Relaxed structures from a DFT study of these cases:
- tetrakis(dimethylamido)hafnium adsorbed on a full inhibitor layer of ethanol (bound by EtOH + OH* → C2H5O* + H2O; 5.6 per nm²) on Cu2O(100) with 5.6 bridging OH per nm² (a model of copper's native oxide)
- the reaction [C2H5O]* + Hf(NMe2)4 → NMe2* + [C2H5O]Hf(NMe2)3 (Hf(NMe2)4 = tetrakis(dimethylamido)hafnium) at a full inhibitor layer of ethanol (bound by EtOH + OH* → C2H5O* + H2O; 5.6 per nm²) on Cu2O(100) with 5.6 bridging OH per nm² (a model of copper's native oxide)
- the reaction Hf(NMe2)4 → Hf(NMe2)3* + NMe2* (Hf(NMe2)4 = tetrakis(dimethylamido)hafnium) at a full inhibitor layer of ethanol (bound by EtOH + OH* → C2H5O* + H2O; 5.6 per nm²) on Cu2O(100) with 5.6 bridging OH per nm² (a model of copper's native oxide)
- tetrakis(dimethylamido)hafnium adsorbed on a full inhibitor layer of ethanol (bound by EtOH + OH* → C2H5O* + H2O; 5.6 per nm²), less one molecule per cell, on Cu2O(100) with 5.6 bridging OH per nm² (a model of copper's native oxide)
- the reaction O-H* + Hf(NMe2)4 → O-Hf(NMe2)3* + HNMe2 (Hf(NMe2)4 = tetrakis(dimethylamido)hafnium) at a full inhibitor layer of ethanol (bound by EtOH + OH* → C2H5O* + H2O; 5.6 per nm²), less one molecule per cell, on Cu2O(100) with 5.6 bridging OH per nm² (a model of copper's native oxide)
- the reaction Hf(NMe2)4 → Hf(NMe2)3* + NMe2* (Hf(NMe2)4 = tetrakis(dimethylamido)hafnium) at a full inhibitor layer of ethanol (bound by EtOH + OH* → C2H5O* + H2O; 5.6 per nm²), less one molecule per cell, on Cu2O(100) with 5.6 bridging OH per nm² (a model of copper's native oxide)
- the reaction [C2H5O]* + Hf(NMe2)4 → NMe2* + [C2H5O]Hf(NMe2)3 (Hf(NMe2)4 = tetrakis(dimethylamido)hafnium) at a full inhibitor layer of ethanol (bound by EtOH + OH* → C2H5O* + H2O; 5.6 per nm²), less one molecule per cell, on Cu2O(100) with 5.6 bridging OH per nm² (a model of copper's native oxide)

They can include metastable forms and reference structures, such as a clean host or a free molecule. Learned potentials proposed many of the starting structures, and made any amorphous part.

A slab (C24Cu64H72HfN4O40), relaxed in r2SCAN+rVV10 with the first 56 atoms held:
205
Lattice="11.9648 0 0 0 11.9648 0 0 0 32.5" pbc="T T F"
H 2.984 0.804 6.008
H 8.967 0.816 6.012
H 5.975 3.802 6.002
H 11.955 3.81 6.005
H 2.991 6.791 6.003
H 8.97 6.787 6
H 5.982 9.79 6.003
H 11.963 9.783 6.015
O 5.976 2.989 6.521
O 11.957 2.994 6.521
O 2.989 5.976 6.522
O 8.971 5.975 6.521
O 5.98 8.975 6.521
O 11.962 8.967 6.53
O 2.984 11.954 6.526
O 8.966 11.963 6.525
Cu 1.565 0.014 7.71
Cu 4.402 0.014 7.711
Cu 7.549 0.019 7.711
Cu 10.384 0.017 7.71
Cu 1.411 3.013 7.706
Cu 4.558 3.011 7.706
Cu 7.394 3.013 7.707
Cu 10.54 3.014 7.707
Cu 1.57 6.001 7.707
Cu 4.406 5.999 7.708
Cu 7.552 5.999 7.706
Cu 10.388 6.001 7.708
Cu 1.416 8.988 7.714
Cu 4.563 8.997 7.707
Cu 7.397 8.995 7.708
Cu 10.542 8.988 7.713
O 5.975 0.001 8.656
O 2.984 2.989 8.651
O 8.967 2.991 8.653
O 5.98 5.982 8.652
O 11.962 5.983 8.652
O 2.992 8.972 8.655
O 8.968 8.971 8.656
O 11.957 11.963 8.655
Cu 2.983 1.487 9.713
Cu 5.978 1.505 9.71
Cu 8.969 1.488 9.714
Cu 11.959 1.503 9.708
Cu 2.985 4.491 9.708
Cu 5.98 4.481 9.716
Cu 8.97 4.493 9.71
Cu 11.96 4.482 9.714
Cu 2.989 7.469 9.715
Cu 5.978 7.486 9.708
Cu 8.969 7.469 9.718
Cu 11.961 7.485 9.71
Cu 2.986 10.476 9.71
Cu 5.977 10.463 9.717
Cu 8.969 10.476 9.71
Cu 11.958 10.46 9.715
O 5.979 2.99 10.791
O 11.954 2.99 10.787
O 2.988 5.976 10.788
O 8.96 5.978 10.789
O 0.005 8.97 10.793
O 5.959 8.97 10.79
O 2.982 11.962 10.79
O 8.98 11.963 10.791
Cu 1.469 2.995 11.878
Cu 4.49 2.98 11.868
Cu 7.459 2.988 11.883
Cu 10.466 2.983 11.866
Cu 1.504 5.985 11.869
Cu 4.462 5.981 11.885
Cu 7.474 5.975 11.869
Cu 10.444 6.004 11.872
Cu 1.478 8.971 11.896
Cu 4.48 8.958 11.882
Cu 7.444 8.986 11.873
Cu 10.478 8.975 11.866
Cu 1.504 11.952 11.88
Cu 4.465 11.963 11.878
Cu 7.493 11.953 11.869
Cu 10.46 11.962 11.884
O 2.984 2.986 12.918
O 8.969 2.983 12.93
O 5.975 5.983 12.927
O 11.959 6.022 12.91
O 2.985 8.955 12.949
O 8.964 8.995 12.905
O 0.004 11.955 12.937
O 5.983 11.953 12.913
Cu 2.96 1.401 13.849
Cu 5.951 4.389 13.839
Cu 11.873 4.422 13.807
Cu 8.911 7.403 13.82
Cu 5.934 10.369 13.843
Cu 8.972 1.397 13.86
Cu 6.021 1.563 13.858
Cu 11.96 1.584 13.854
Cu 3.028 4.565 13.862
Cu 8.994 4.575 13.856
Cu 2.958 7.37 13.879
Cu 0.017 7.582 13.882
Cu 6.001 7.559 13.873
Cu 11.919 10.37 13.867
Cu 3.02 10.543 13.877
Cu 9.022 10.556 13.874
O 5.927 2.98 15.043
O 11.834 3.02 15.017
O 8.865 6.001 15.031
O 2.92 -0.001 15.061
O 2.914 5.958 15.08
O 5.893 8.973 15.062
O 11.863 8.978 15.092
O 8.934 11.962 15.075
H 1.852 3.249 15.619
H 10.905 0.106 15.747
H 4.891 0.177 15.715
H 7.901 3.168 15.684
H 4.881 6.136 15.743
H 10.832 6.167 15.699
H 1.872 9.144 15.74
H 7.87 9.13 15.701
C 3.873 0.088 16.126
C 9.879 0.076 16.147
C 6.885 3.083 16.1
C 0.845 3.16 16.056
C 3.863 6.027 16.149
C 9.808 6.125 16.101
C 6.853 9.077 16.119
C 0.854 9.075 16.153
H 7.068 0.976 16.5
H 1.063 1.066 16.495
H 4.047 3.904 16.468
H 4.041 9.938 16.493
H 6.681 4.015 16.641
H 9.939 4.034 16.6
H 0.639 4.102 16.579
H 1.001 6.966 16.567
H 6.973 6.975 16.561
H 9.621 7.084 16.599
H 9.94 9.935 16.582
H 6.671 10.026 16.639
H 3.668 1.013 16.68
H 9.71 1.028 16.668
H 3.648 6.937 16.724
H 0.66 10.013 16.689
C 6.807 1.896 17.032
C 0.805 1.995 17.014
C 3.798 4.805 17.038
C 3.792 10.852 17.041
C 9.687 4.983 17.083
C 0.763 7.895 17.095
C 6.751 7.913 17.078
C 9.731 10.876 17.099
H 5.802 1.798 17.444
H 11.778 1.892 17.459
H 2.805 4.687 17.478
H 8.675 4.923 17.487
H 11.728 7.815 17.528
H 5.751 7.854 17.513
H 2.791 10.756 17.465
H 8.722 10.841 17.516
H 1.522 2.15 17.826
H 7.508 2.024 17.862
H 4.521 4.902 17.854
H 10.38 5.142 17.912
H 1.482 8.016 17.912
H 7.474 8.036 17.89
H 4.506 10.962 17.863
H 10.441 10.977 17.924
H 0.842 5.158 18.647
H 0.662 11.709 18.643
H 3.72 2.449 19.092
H 11.768 3.892 19.314
H 4.741 1.035 19.404
H 10.723 1.268 19.441
C 0.475 4.711 19.585
H 2.077 11.562 19.699
C 0.994 11.702 19.692
C 4.398 1.993 19.824
H 2.939 5.724 19.807
H 5.28 2.648 19.9
H 11.844 5.486 20.093
H 0.534 10.823 20.172
N 0.643 0.959 20.375
C 11.176 1.167 20.44
N 1.559 4.232 20.409
C 2.507 5.283 20.718
H 10.665 0.336 20.95
H 10.938 2.082 20.998
N 3.739 1.815 21.102
Hf 1.795 2.384 21.251
H 3.337 4.893 21.317
H 2.041 6.103 21.287
H 4.999 0.259 21.778
C 4.627 1.247 22.09
H 5.509 1.883 22.261
H 4.108 1.127 23.043
N 1.321 2.447 23.229
H 0.772 0.423 23.326
H 1.739 4.49 23.48
C 0.829 1.304 23.97
C 1.385 3.632 24.058
H 11.79 1.485 24.382
H 0.4 3.895 24.471
H 1.486 1.058 24.818
H 2.068 3.496 24.909

A slab (C24Cu64H72HfN4O40), relaxed in r2SCAN+rVV10 with the first 56 atoms held:
205
Lattice="11.9648 0 0 0 11.9648 0 0 0 32.5" pbc="T T F"
H 2.984 0.804 6.008
H 8.967 0.816 6.012
H 5.975 3.802 6.002
H 11.955 3.81 6.005
H 2.991 6.791 6.003
H 8.97 6.787 6
H 5.982 9.79 6.003
H 11.963 9.783 6.015
O 5.976 2.989 6.521
O 11.957 2.994 6.521
O 2.989 5.976 6.522
O 8.971 5.975 6.521
O 5.98 8.975 6.521
O 11.962 8.967 6.53
O 2.984 11.954 6.526
O 8.966 11.963 6.525
Cu 1.565 0.014 7.71
Cu 4.402 0.014 7.711
Cu 7.549 0.019 7.711
Cu 10.384 0.017 7.71
Cu 1.411 3.013 7.706
Cu 4.558 3.011 7.706
Cu 7.394 3.013 7.707
Cu 10.54 3.014 7.707
Cu 1.57 6.001 7.707
Cu 4.406 5.999 7.708
Cu 7.552 5.999 7.706
Cu 10.388 6.001 7.708
Cu 1.416 8.988 7.714
Cu 4.563 8.997 7.707
Cu 7.397 8.995 7.708
Cu 10.542 8.988 7.713
O 5.975 0.001 8.656
O 2.984 2.989 8.651
O 8.967 2.991 8.653
O 5.98 5.982 8.652
O 11.962 5.983 8.652
O 2.992 8.972 8.655
O 8.968 8.971 8.656
O 11.957 11.963 8.655
Cu 2.983 1.487 9.713
Cu 5.978 1.505 9.71
Cu 8.969 1.488 9.714
Cu 11.959 1.503 9.708
Cu 2.985 4.491 9.708
Cu 5.98 4.481 9.716
Cu 8.97 4.493 9.71
Cu 11.96 4.482 9.714
Cu 2.989 7.469 9.715
Cu 5.978 7.486 9.708
Cu 8.969 7.469 9.718
Cu 11.961 7.485 9.71
Cu 2.986 10.476 9.71
Cu 5.977 10.463 9.717
Cu 8.969 10.476 9.71
Cu 11.958 10.46 9.715
O 5.964 2.99 10.788
O 11.959 2.989 10.784
O 2.991 5.977 10.789
O 8.974 5.979 10.793
O 0 8.97 10.794
O 5.981 8.97 10.791
O 2.98 11.962 10.79
O 8.963 11.963 10.79
Cu 4.458 0 11.885
Cu 1.469 2.99 11.879
Cu 4.482 2.98 11.872
Cu 7.446 3.009 11.872
Cu 10.47 2.994 11.859
Cu 1.51 5.982 11.874
Cu 4.472 5.988 11.88
Cu 7.488 5.983 11.875
Cu 10.457 5.997 11.881
Cu 1.478 8.972 11.89
Cu 4.499 8.967 11.877
Cu 7.461 8.977 11.885
Cu 10.48 8.969 11.878
Cu 1.495 11.946 11.873
Cu 7.474 11.96 11.867
Cu 10.443 11.96 11.881
O 5.972 0.001 12.925
O 2.978 2.981 12.924
O 8.964 3.021 12.904
O 0.006 6.002 12.925
O 5.983 5.994 12.926
O 2.995 8.971 12.931
O 8.974 8.982 12.93
O 11.955 11.943 12.925
Cu 2.931 1.392 13.845
Cu 8.899 1.427 13.812
Cu 0.011 1.57 13.847
Cu 5.94 4.398 13.839
Cu 11.908 4.4 13.826
Cu 6.013 1.582 13.866
Cu 3.024 4.566 13.854
Cu 9.006 4.589 13.862
Cu 2.994 7.39 13.866
Cu 8.954 7.396 13.859
Cu 0.025 7.573 13.884
Cu 6.02 7.569 13.876
Cu 5.962 10.383 13.859
Cu 11.917 10.365 13.869
Cu 3.015 10.549 13.874
Cu 8.984 10.568 13.863
O 8.856 0.034 15.032
O 11.852 2.989 15.029
O 5.898 2.998 15.054
O 2.946 5.973 15.055
O 8.914 5.991 15.068
O 5.935 8.982 15.071
O 11.878 8.972 15.093
O 2.894 11.961 15.065
H 4.872 0.199 15.691
H 10.833 0.235 15.662
H 1.861 3.147 15.672
H 7.871 3.148 15.706
H 4.916 6.043 15.732
H 10.894 6.125 15.707
H 1.889 9.186 15.721
H 7.913 9.162 15.707
C 3.86 0.111 16.116
C 9.818 0.176 16.083
C 0.844 3.094 16.089
C 6.85 3.111 16.116
C 3.89 6.003 16.131
C 9.876 6.065 16.125
C 0.879 9.071 16.146
C 6.899 9.069 16.127
H 0.971 0.993 16.54
H 3.919 3.88 16.464
H 9.971 3.949 16.501
H 1.1 6.959 16.498
H 7.053 6.953 16.471
H 4.041 9.97 16.527
H 6.95 1.016 16.601
H 9.624 1.134 16.583
H 0.661 4.044 16.608
H 6.673 4.07 16.62
H 9.973 10.052 16.571
H 3.656 1.046 16.653
H 3.727 6.933 16.691
H 9.699 6.999 16.673
H 0.662 9.988 16.708
H 6.698 9.992 16.685
C 3.732 4.798 17.029
C 6.828 7.864 17.035
C 0.746 1.933 17.052
C 6.732 1.966 17.097
C 9.771 4.874 17.05
C 0.843 7.864 17.056
C 3.804 10.896 17.059
C 9.733 10.998 17.065
H 5.73 1.925 17.529
H 11.713 1.873 17.491
H 2.727 4.761 17.455
H 8.778 4.818 17.502
H 11.82 7.742 17.504
H 5.836 7.77 17.481
H 2.816 10.805 17.516
H 8.732 10.931 17.495
H 4.451 4.843 17.849
H 7.561 7.949 17.843
H 1.471 2.063 17.861
H 7.452 2.101 17.91
H 10.51 4.96 17.851
H 1.572 7.987 17.863
H 4.541 11.031 17.855
H 10.448 11.15 17.878
H 6.492 5.544 18.581
H 9.919 8.46 18.649
H 4.456 6.979 19.14
H 6.222 9.474 19.332
H 9.005 9.673 19.558
C 6.597 5.42 19.671
C 9.718 8.851 19.659
H 10.398 6.245 19.807
H 6.69 11.123 19.779
H 7.658 5.245 19.874
H 6.048 4.508 19.951
H 10.665 9.276 20.031
C 6.124 10.238 20.114
C 4.704 6.803 20.199
H 5.061 10.522 20.155
N 6.12 6.576 20.398
H 4.106 5.941 20.53
N 9.201 7.831 20.541
C 10.154 6.762 20.748
H 4.371 7.677 20.767
H 11.101 7.137 21.166
H 9.758 6.017 21.444
Hf 7.35 7.849 21.403
N 6.595 9.737 21.39
H 7.004 11.627 22.247
C 6.436 10.706 22.45
H 5.384 10.999 22.581
N 7.554 7.156 23.299
H 6.175 5.587 23.36
H 6.788 10.296 23.398
H 9.044 8.624 23.542
C 6.914 6.068 24.002
C 8.556 7.822 24.109
H 7.641 5.304 24.318
H 9.346 7.129 24.437
H 6.4 6.418 24.91
H 8.12 8.275 25.012

A slab (C24Cu64H72HfN4O40), relaxed in r2SCAN+rVV10 with the first 56 atoms held:
205
Lattice="11.9648 0 0 0 11.9648 0 0 0 32.5" pbc="T T F"
H 2.984 0.804 6.008
H 8.967 0.816 6.012
H 5.975 3.802 6.002
H 11.955 3.81 6.005
H 2.991 6.791 6.003
H 8.97 6.787 6
H 5.982 9.79 6.003
H 11.963 9.783 6.015
O 5.976 2.989 6.521
O 11.957 2.994 6.521
O 2.989 5.976 6.522
O 8.971 5.975 6.521
O 5.98 8.975 6.521
O 11.962 8.967 6.53
O 2.984 11.954 6.526
O 8.966 11.963 6.525
Cu 1.565 0.014 7.71
Cu 4.402 0.014 7.711
Cu 7.549 0.019 7.711
Cu 10.384 0.017 7.71
Cu 1.411 3.013 7.706
Cu 4.558 3.011 7.706
Cu 7.394 3.013 7.707
Cu 10.54 3.014 7.707
Cu 1.57 6.001 7.707
Cu 4.406 5.999 7.708
Cu 7.552 5.999 7.706
Cu 10.388 6.001 7.708
Cu 1.416 8.988 7.714
Cu 4.563 8.997 7.707
Cu 7.397 8.995 7.708
Cu 10.542 8.988 7.713
O 5.975 0.001 8.656
O 2.984 2.989 8.651
O 8.967 2.991 8.653
O 5.98 5.982 8.652
O 11.962 5.983 8.652
O 2.992 8.972 8.655
O 8.968 8.971 8.656
O 11.957 11.963 8.655
Cu 2.983 1.487 9.713
Cu 5.978 1.505 9.71
Cu 8.969 1.488 9.714
Cu 11.959 1.503 9.708
Cu 2.985 4.491 9.708
Cu 5.98 4.481 9.716
Cu 8.97 4.493 9.71
Cu 11.96 4.482 9.714
Cu 2.989 7.469 9.715
Cu 5.978 7.486 9.708
Cu 8.969 7.469 9.718
Cu 11.961 7.485 9.71
Cu 2.986 10.476 9.71
Cu 5.977 10.463 9.717
Cu 8.969 10.476 9.71
Cu 11.958 10.46 9.715
O 5.976 2.99 10.792
O 11.954 2.99 10.787
O 2.987 5.976 10.788
O 8.957 5.978 10.79
O 0.005 8.97 10.794
O 5.96 8.97 10.791
O 2.979 11.962 10.791
O 8.975 11.963 10.792
Cu 1.466 2.993 11.883
Cu 4.492 2.975 11.877
Cu 7.453 2.987 11.888
Cu 10.47 2.979 11.872
Cu 1.507 5.981 11.876
Cu 4.458 5.98 11.89
Cu 7.476 5.971 11.877
Cu 10.439 6.004 11.877
Cu 1.475 8.969 11.901
Cu 4.486 8.953 11.89
Cu 7.442 8.983 11.879
Cu 10.483 8.969 11.874
Cu 1.504 11.946 11.886
Cu 7.492 11.948 11.877
Cu 4.457 11.96 11.885
Cu 10.451 11.96 11.889
O 2.982 2.979 12.921
O 8.968 2.98 12.928
O 5.972 5.978 12.929
O 11.957 6.018 12.911
O 2.985 8.949 12.95
O 8.965 8.987 12.908
O 5.979 11.946 12.916
O 11.963 11.947 12.936
Cu 2.931 1.389 13.843
Cu 8.947 1.389 13.85
Cu 5.933 4.38 13.835
Cu 11.867 4.414 13.799
Cu 8.902 7.392 13.817
Cu 5.922 10.36 13.841
Cu 0 1.577 13.852
Cu 6.016 1.56 13.855
Cu 3.02 4.56 13.862
Cu 8.991 4.57 13.855
Cu 2.939 7.36 13.874
Cu 0.019 7.577 13.882
Cu 5.998 7.554 13.874
Cu 11.91 10.361 13.864
Cu 3.008 10.539 13.877
Cu 9.013 10.552 13.871
O 5.908 2.974 15.044
O 11.829 3.014 15.014
O 8.856 5.994 15.034
O 2.896 5.952 15.082
O 5.882 8.967 15.066
O 11.859 8.972 15.095
O 2.891 11.958 15.065
O 8.912 11.958 15.072
H 1.84 3.242 15.636
H 10.88 0.128 15.745
H 4.859 0.192 15.717
H 7.877 3.169 15.694
H 4.862 6.137 15.745
H 10.82 6.161 15.711
H 1.864 9.14 15.748
H 7.854 9.133 15.714
C 3.843 0.093 16.128
C 9.855 0.083 16.144
C 6.861 3.076 16.106
C 0.829 3.158 16.062
C 9.794 6.115 16.107
C 6.836 9.073 16.127
C 3.845 6.027 16.151
C 0.845 9.071 16.158
H 7.057 0.969 16.494
H 1.045 1.069 16.517
H 4.041 3.907 16.477
H 4.04 9.947 16.499
H 9.931 4.023 16.596
H 0.62 4.104 16.578
H 0.996 6.965 16.575
H 6.97 6.97 16.561
H 9.603 7.072 16.611
H 9.953 9.942 16.575
H 3.628 1.016 16.682
H 9.673 1.029 16.669
H 6.649 4.004 16.652
H 3.627 6.937 16.724
H 0.651 10.01 16.693
H 6.646 10.018 16.652
C 6.786 1.883 17.031
C 0.774 1.999 17.026
C 3.782 4.807 17.044
C 3.776 10.857 17.046
C 9.671 4.968 17.083
C 0.753 7.893 17.102
C 6.736 7.904 17.081
C 9.724 10.878 17.094
H 5.779 1.775 17.435
H 11.737 1.895 17.449
H 2.787 4.684 17.477
H 8.655 4.901 17.477
H 5.733 7.834 17.507
H 11.715 7.81 17.527
H 2.774 10.746 17.464
H 8.714 10.823 17.505
H 7.481 2.013 17.866
H 1.472 2.162 17.853
H 4.499 4.912 17.864
H 10.355 5.125 17.919
H 1.465 8.017 17.924
H 7.451 8.03 17.899
H 4.484 10.979 17.87
H 10.428 10.991 17.923
H 0.777 5.143 18.641
H 0.652 11.731 18.661
H 3.681 2.411 19.083
H 11.748 3.865 19.349
H 4.767 1.062 19.46
H 10.73 1.304 19.482
C 0.445 4.7 19.593
H 2.868 5.781 19.725
H 2.083 11.584 19.695
C 1 11.72 19.705
C 4.389 2.028 19.829
H 5.242 2.724 19.852
H 11.811 5.469 20.108
H 0.551 10.838 20.188
N 0.657 0.975 20.397
N 1.562 4.254 20.392
C 11.192 1.189 20.475
C 2.492 5.332 20.657
H 10.681 0.357 20.982
H 10.964 2.1 21.046
N 3.759 1.899 21.127
H 3.36 4.968 21.216
H 2.03 6.142 21.244
Hf 1.8 2.412 21.259
H 5.098 0.445 21.876
C 4.685 1.433 22.133
H 5.54 2.118 22.247
H 4.187 1.35 23.1
N 1.334 2.482 23.239
H 0.419 0.599 23.356
H 2.135 4.413 23.464
C 0.641 1.459 23.992
C 1.619 3.646 24.05
H 11.655 1.83 24.406
H 0.702 4.102 24.452
H 1.244 1.102 24.841
H 2.262 3.396 24.908

A slab (C24Cu64H72HfN4O40), relaxed in r2SCAN+rVV10 with the first 56 atoms held:
205
Lattice="11.9648 0 0 0 11.9648 0 0 0 32.5" pbc="T T F"
H 2.984 0.804 6.008
H 8.967 0.816 6.012
H 5.975 3.802 6.002
H 11.955 3.81 6.005
H 2.991 6.791 6.003
H 8.97 6.787 6
H 5.982 9.79 6.003
H 11.963 9.783 6.015
O 5.976 2.989 6.521
O 11.957 2.994 6.521
O 2.989 5.976 6.522
O 8.971 5.975 6.521
O 5.98 8.975 6.521
O 11.962 8.967 6.53
O 2.984 11.954 6.526
O 8.966 11.963 6.525
Cu 1.565 0.014 7.71
Cu 4.402 0.014 7.711
Cu 7.549 0.019 7.711
Cu 10.384 0.017 7.71
Cu 1.411 3.013 7.706
Cu 4.558 3.011 7.706
Cu 7.394 3.013 7.707
Cu 10.54 3.014 7.707
Cu 1.57 6.001 7.707
Cu 4.406 5.999 7.708
Cu 7.552 5.999 7.706
Cu 10.388 6.001 7.708
Cu 1.416 8.988 7.714
Cu 4.563 8.997 7.707
Cu 7.397 8.995 7.708
Cu 10.542 8.988 7.713
O 5.975 0.001 8.656
O 2.984 2.989 8.651
O 8.967 2.991 8.653
O 5.98 5.982 8.652
O 11.962 5.983 8.652
O 2.992 8.972 8.655
O 8.968 8.971 8.656
O 11.957 11.963 8.655
Cu 2.983 1.487 9.713
Cu 5.978 1.505 9.71
Cu 8.969 1.488 9.714
Cu 11.959 1.503 9.708
Cu 2.985 4.491 9.708
Cu 5.98 4.481 9.716
Cu 8.97 4.493 9.71
Cu 11.96 4.482 9.714
Cu 2.989 7.469 9.715
Cu 5.978 7.486 9.708
Cu 8.969 7.469 9.718
Cu 11.961 7.485 9.71
Cu 2.986 10.476 9.71
Cu 5.977 10.463 9.717
Cu 8.969 10.476 9.71
Cu 11.958 10.46 9.715
O 2.918 0.003 10.752
O 9.014 -0.001 10.766
O 0.245 2.992 10.801
O 5.801 2.991 10.802
O 3.044 5.969 10.801
O 8.857 5.974 10.81
O 0.066 8.972 10.781
O 5.902 8.968 10.791
Cu 10.614 2.999 11.726
Cu 7.47 11.936 11.748
Cu 10.509 0.015 11.829
Cu 7.372 3.003 11.76
Cu 1.481 5.997 11.766
Cu 10.43 5.983 11.793
Cu 7.45 8.935 11.779
Cu 10.49 8.938 11.773
Cu 4.408 11.917 11.79
Cu 1.46 11.952 11.836
Cu 4.515 5.965 11.904
Cu 1.532 8.815 11.899
Cu 4.43 8.825 11.91
Cu 7.375 5.927 11.955
Cu 4.438 3.092 12.06
Cu 1.617 3.16 12.096
O 8.998 2.98 12.625
O 11.961 6.046 12.843
O 8.975 8.927 12.808
O 5.942 11.891 12.754
O 0.012 0.002 12.928
O 2.978 8.633 12.979
O 5.887 5.914 13.164
O 3.075 3.29 13.304
Cu 8.924 1.417 13.591
Cu 2.853 10.345 13.598
Cu 11.844 4.44 13.735
Cu 9.004 4.464 13.701
Cu 9.023 7.328 13.734
Cu 11.737 10.319 13.72
Cu 9.031 10.556 13.695
Cu 6.09 1.443 13.752
Cu 2.928 1.52 13.828
Cu 0.008 1.631 13.769
Cu 6.428 7.619 13.816
Cu 11.711 7.609 13.815
Cu 6.246 10.404 13.76
Cu 6.16 4.232 13.968
Cu 4.691 6.183 14.711
O 2.858 11.847 14.701
O 8.9 0.047 14.845
H 1.936 7.088 14.817
O 11.734 3.037 14.948
O 8.986 5.871 14.897
Cu 3.711 3.851 15.017
O 11.384 9.008 15.01
O 6.439 9.06 14.986
O 6.112 2.726 15.067
H 3.575 8.747 15.216
H 10.874 0.211 15.454
H 2.064 5.476 15.545
H 10.955 5.886 15.586
H 8.403 9.332 15.594
H 8.072 2.651 15.737
C 2.203 6.545 15.737
H 4.389 10.797 15.65
H 4.496 0.575 15.76
H 1.667 2.945 15.797
C 3.788 11.706 15.788
C 9.86 0.281 15.876
H 1.29 9.066 15.91
C 9.921 5.884 15.979
C 7.399 9.195 16.025
C 7.05 2.578 16.136
C 0.616 3.095 16.098
N 3.595 6.833 16.137
H 7.076 0.43 16.198
H 9.735 1.313 16.218
C 3.74 8.302 16.204
C 0.247 9.28 16.152
H 7.618 7.09 16.343
H 9.941 3.777 16.351
H 0.192 10.354 16.365
H 0.543 4.099 16.52
H 9.785 6.823 16.519
H 1.503 6.86 16.522
H 4.742 8.57 16.526
H 7.162 10.107 16.585
H 0.331 1.058 16.738
H 9.857 10.266 16.684
H 6.896 3.415 16.815
C 6.872 1.268 16.866
H 4.029 2.132 16.871
O 3.944 4.182 16.927
C 9.71 4.699 16.886
C 7.4 7.988 16.924
H 3.026 8.716 16.92
C 9.733 11.287 17.035
C 0.224 2.068 17.136
C 3.06 11.662 17.109
H 2.439 0.582 17.232
H 8.679 4.664 17.227
H 11.762 7.432 17.177
H 2.42 10.781 17.174
H 5.869 1.172 17.273
H 6.553 5.187 17.447
H 6.439 7.844 17.416
C 11.771 8.503 17.371
H 11.16 2.213 17.465
H 8.767 11.372 17.53
C 3.762 2.919 17.58
H 7.576 1.226 17.702
H 8.161 8.098 17.702
H 10.768 8.788 17.691
H 2.703 2.803 17.825
H 10.358 4.767 17.763
H 10.515 11.495 17.77
H 0.594 5.456 17.913
H 3.776 11.625 17.935
H 0.867 2.153 18.013
Hf 3.709 5.975 18.21
H 0.496 8.691 18.195
C 6.709 5.314 18.521
H 5.631 2.841 18.682
H 7.551 6.009 18.655
C 4.564 2.726 18.853
H 7.033 4.346 18.941
C 0.76 5.124 18.939
H 5.358 8.477 18.921
H 4.123 9.747 18.919
H 0.322 4.119 19.039
N 5.517 5.818 19.147
H 4.387 1.713 19.226
N 2.159 5.152 19.272
N 3.399 7.775 19.251
C 4.421 8.793 19.38
H 4.265 3.423 19.634
H 0.168 5.79 19.593
H 1.895 9.179 19.776
H 1.44 7.474 19.957
C 2.266 8.176 20.054
H 4.633 9.009 20.44
C 5.769 6.117 20.539
C 2.342 4.824 20.671
H 6.628 6.796 20.652
H 2.023 3.793 20.891
H 3.388 4.913 20.969
H 4.902 6.593 20.996
H 6.008 5.204 21.111
H 2.534 8.243 21.123
H 1.756 5.492 21.322
